Relaxed structures: SrPtAl2Si

In SrPtAl2Si, a fraction x of the Al atoms was replaced by Ga. Every composition used one cell of 10 atoms with 4 of these sites, and the atoms and the lattice relaxed.

SrPtAl2Si (Fmm2), relaxed in r2SCAN (VASP):
{"group": "Fmm2", "cell": {"a": 5.982, "b": 5.983, "c": 10.965}, "sites": [["Al", "8b", 0.25, 0.25, 0.2545], ["Pt", "4a", 0, 0, 0.6327], ["Si", "4a", 0, 0, 0.4045], ["Sr", "4a", 0, 0, 0.9998]]}

SrPtAl2Si (Fmm2), relaxed in PBEsol (GPAW):
{"group": "Fmm2", "cell": {"a": 5.965, "b": 5.967, "c": 10.903}, "sites": [["Al", "8b", 0.25, 0.25, 0.2547], ["Pt", "4a", 0, 0, 0.6317], ["Si", "4a", 0, 0, 0.4056], ["Sr", "4a", 0, 0, 0.9993]]}

SrPtAl2Si (Fmm2), relaxed in SG4 (VASP):
{"group": "Fmm2", "cell": {"a": 5.955, "b": 5.957, "c": 10.865}, "sites": [["Al", "8b", 0.25, 0.25, 0.2548], ["Pt", "4a", 0, 0, 0.6316], ["Si", "4a", 0, 0, 0.4058], ["Sr", "4a", 0, 0, 0.9989]]}

Sr2Pt2Al3GaSi2 (C2), relaxed in PBEsol (GPAW):
{"group": "C2", "cell": {"a": 5.983, "b": 10.85, "c": 5.986, "beta": 90.34}, "sites": [["Al", "2a", 0, 0.4953, 0], ["Al", "2b", 0, 0.4969, 0.5], ["Al", "2b", 0, 0.9954, 0.5], ["Ga", "2a", 0, 0.9937, 0], ["Pt", "4c", 0.2484, 0.6189, 0.2515], ["Si", "4c", 0.2491, 0.3439, 0.7476], ["Sr", "4c", 0.2495, 0.7506, 0.7518]]}

Sr2Pt2Al3GaSi2 (C2), relaxed in SG4 (VASP):
{"group": "C2", "cell": {"a": 5.969, "b": 10.812, "c": 5.972, "beta": 90.37}, "sites": [["Al", "2a", 0, 0.4953, 0], ["Al", "2a", 0, 0.9972, 0], ["Al", "2b", 0, 0.9953, 0.5], ["Ga", "2b", 0, 0.4927, 0.5], ["Pt", "4c", 0.2488, 0.119, 0.751], ["Si", "4c", 0.2497, 0.8439, 0.2481], ["Sr", "4c", 0.2498, 0.2509, 0.2515]]}

SrPtAlGaSi (C2), relaxed in r2SCAN (VASP):
{"group": "C2", "cell": {"a": 6.02, "b": 10.843, "c": 4.226, "beta": 134.55}, "sites": [["Al", "2b", 0, 0.7542, 0.5], ["Ga", "2b", 0, 0.2552, 0.5], ["Pt", "2a", 0, 0.6309, 0], ["Si", "2a", 0, 0.4054, 0], ["Sr", "2a", 0, 0.0003, 0]]}

SrPtAlGaSi (C2), relaxed in PBEsol (GPAW):
{"group": "C2", "cell": {"a": 6.005, "b": 10.786, "c": 4.222, "beta": 134.63}, "sites": [["Al", "2b", 0, 0.7547, 0.5], ["Ga", "2b", 0, 0.2551, 0.5], ["Pt", "2a", 0, 0.6305, 0], ["Si", "2a", 0, 0.4063, 0], ["Sr", "2a", 0, 0.9993, 0]]}

SrPtAlGaSi (C2), relaxed in SG4 (VASP):
{"group": "C2", "cell": {"a": 5.983, "b": 10.754, "c": 4.204, "beta": 134.57}, "sites": [["Al", "2b", 0, 0.7547, 0.5], ["Ga", "2b", 0, 0.2558, 0.5], ["Pt", "2a", 0, 0.6302, 0], ["Si", "2a", 0, 0.406, 0], ["Sr", "2a", 0, 0.9992, 0]]}

Sr2Pt2AlGa3Si2 (C2), relaxed in PBEsol (GPAW):
{"group": "C2", "cell": {"a": 6.037, "b": 10.693, "c": 6.046, "beta": 90.33}, "sites": [["Al", "2b", 0, 0.5029, 0.5], ["Ga", "2a", 0, 0.0073, 0], ["Ga", "2a", 0, 0.5059, 0], ["Ga", "2b", 0, 0.0054, 0.5], ["Pt", "4c", 0.2486, 0.3802, 0.7491], ["Si", "4c", 0.2492, 0.6563, 0.2529], ["Sr", "4c", 0.2497, 0.2488, 0.2479]]}

Sr2Pt2AlGa3Si2 (C2), relaxed in SG4 (VASP):
{"group": "C2", "cell": {"a": 6.014, "b": 10.655, "c": 6.023, "beta": 90.41}, "sites": [["Al", "2b", 0, 0.5026, 0.5], ["Ga", "2a", 0, 0.0083, 0], ["Ga", "2a", 0, 0.5063, 0], ["Ga", "2b", 0, 0.0061, 0.5], ["Pt", "4c", 0.2492, 0.3798, 0.7496], ["Si", "4c", 0.25, 0.6556, 0.2522], ["Sr", "4c", 0.25, 0.2489, 0.2484]]}

SrPtGa2Si (Fmm2), relaxed in r2SCAN (VASP):
{"group": "Fmm2", "cell": {"a": 6.104, "b": 6.114, "c": 10.604}, "sites": [["Ga", "8b", 0.25, 0.25, 0.2558], ["Pt", "4a", 0, 0, 0.6298], ["Si", "4a", 0, 0, 0.4048], ["Sr", "4a", 0, 0, 0.9998]]}

SrPtGa2Si (Fmm2), relaxed in PBEsol (GPAW):
{"group": "Fmm2", "cell": {"a": 6.072, "b": 6.081, "c": 10.606}, "sites": [["Ga", "8b", 0.25, 0.25, 0.2558], ["Pt", "4a", 0, 0, 0.6296], ["Si", "4a", 0, 0, 0.4059], ["Sr", "4a", 0, 0, 0.9988]]}

SrPtGa2Si (Fmm2), relaxed in SG4 (VASP):
{"group": "Fmm2", "cell": {"a": 6.044, "b": 6.055, "c": 10.568}, "sites": [["Ga", "8b", 0.25, 0.25, 0.2564], ["Pt", "4a", 0, 0, 0.6292], ["Si", "4a", 0, 0, 0.405], ["Sr", "4a", 0, 0, 0.999]]}
